Relaxed structures: Mo0.5W0.5Te2 on SiH

In the stack, the two sheets are strained by up to about 3% to share a cell.

The stack (H26Mo8Si26Te32W8), relaxed in r2SCAN+rVV10:
100
Lattice="14.0393 0 0 -7.0196 12.1583 0 0 0 24.2453" pbc="T T F"
H 0 -0.001 7.005
H 10.258 0.936 7.006
H 6.48 1.871 7.007
H 2.701 2.806 7.006
H -1.08 3.742 7.006
H 9.179 4.677 7.006
H 5.4 5.612 7.006
H 1.621 6.547 7.007
H -2.16 7.482 7.007
H 8.099 8.416 7.007
H 4.32 9.352 7.007
H 0.54 10.288 7.008
H -3.24 11.222 7.007
Si -0.001 0 8.497
Si 10.258 0.936 8.499
Si 6.48 1.87 8.5
Si 2.701 2.806 8.499
Si -1.08 3.741 8.499
Si 9.18 4.677 8.499
Si 5.4 5.612 8.5
Si 1.622 6.547 8.5
Si -2.16 7.481 8.5
Si 8.1 8.416 8.499
Si 4.32 9.353 8.5
Si 0.539 10.289 8.501
Si -3.24 11.222 8.5
Si 8.098 0.313 9.211
Si 4.32 1.245 9.208
Si 0.541 2.181 9.202
Si 10.799 3.12 9.206
Si 7.02 4.053 9.211
Si 3.242 4.988 9.209
Si -0.537 5.924 9.209
Si 9.72 6.858 9.211
Si 5.939 7.793 9.21
Si 2.159 8.731 9.211
Si -1.621 9.663 9.212
Si -5.402 10.598 9.206
Si 4.859 11.536 9.205
H 8.097 0.313 10.705
H 4.322 1.243 10.701
H 0.542 2.182 10.693
H 10.799 3.123 10.699
H 7.02 4.053 10.705
H 3.244 4.987 10.703
H -0.536 5.926 10.702
H 9.719 6.859 10.705
H 5.937 7.793 10.704
H 2.159 8.73 10.706
H -1.62 9.662 10.706
H -5.403 10.595 10.699
H 4.855 11.537 10.698
Te 3.817 2.199 13.642
Te 7.33 2.193 13.635
Te 10.84 2.187 13.645
Te -1.45 5.234 13.639
Te 2.059 5.239 13.638
Te 5.573 5.239 13.632
Te 9.084 5.235 13.632
Te -3.199 8.275 13.635
Te 0.308 8.272 13.633
Te 3.822 8.272 13.636
Te 7.334 8.275 13.637
Te -4.952 11.323 13.643
Te -1.444 11.321 13.632
Te 2.068 11.314 13.633
Te 5.581 11.316 13.644
Te 0.307 2.194 13.653
Mo 3.822 0.168 15.45
Mo 7.331 0.166 15.445
W 5.575 3.216 15.446
W 9.084 3.213 15.447
Mo -3.202 6.246 15.447
Mo 0.307 6.246 15.448
Mo 3.819 6.245 15.446
Mo 7.33 6.245 15.445
W -4.953 9.294 15.448
W -1.445 9.294 15.445
W 2.065 9.291 15.445
W 5.576 9.291 15.448
Mo 0.312 0.166 15.455
Mo 10.84 0.163 15.451
W -1.447 3.214 15.453
W 2.064 3.217 15.452
Te 0.31 2.195 17.26
Te 3.821 2.195 17.256
Te 7.33 2.194 17.254
Te 10.838 2.193 17.257
Te -1.446 5.239 17.26
Te 2.065 5.24 17.259
Te 5.575 5.239 17.257
Te 9.084 5.238 17.257
Te -3.199 8.273 17.254
Te 0.31 8.274 17.254
Te 3.819 8.273 17.254
Te 7.331 8.272 17.255
Te -4.953 11.317 17.261
Te -1.444 11.317 17.257
Te 2.064 11.316 17.258
Te 5.575 11.316 17.261
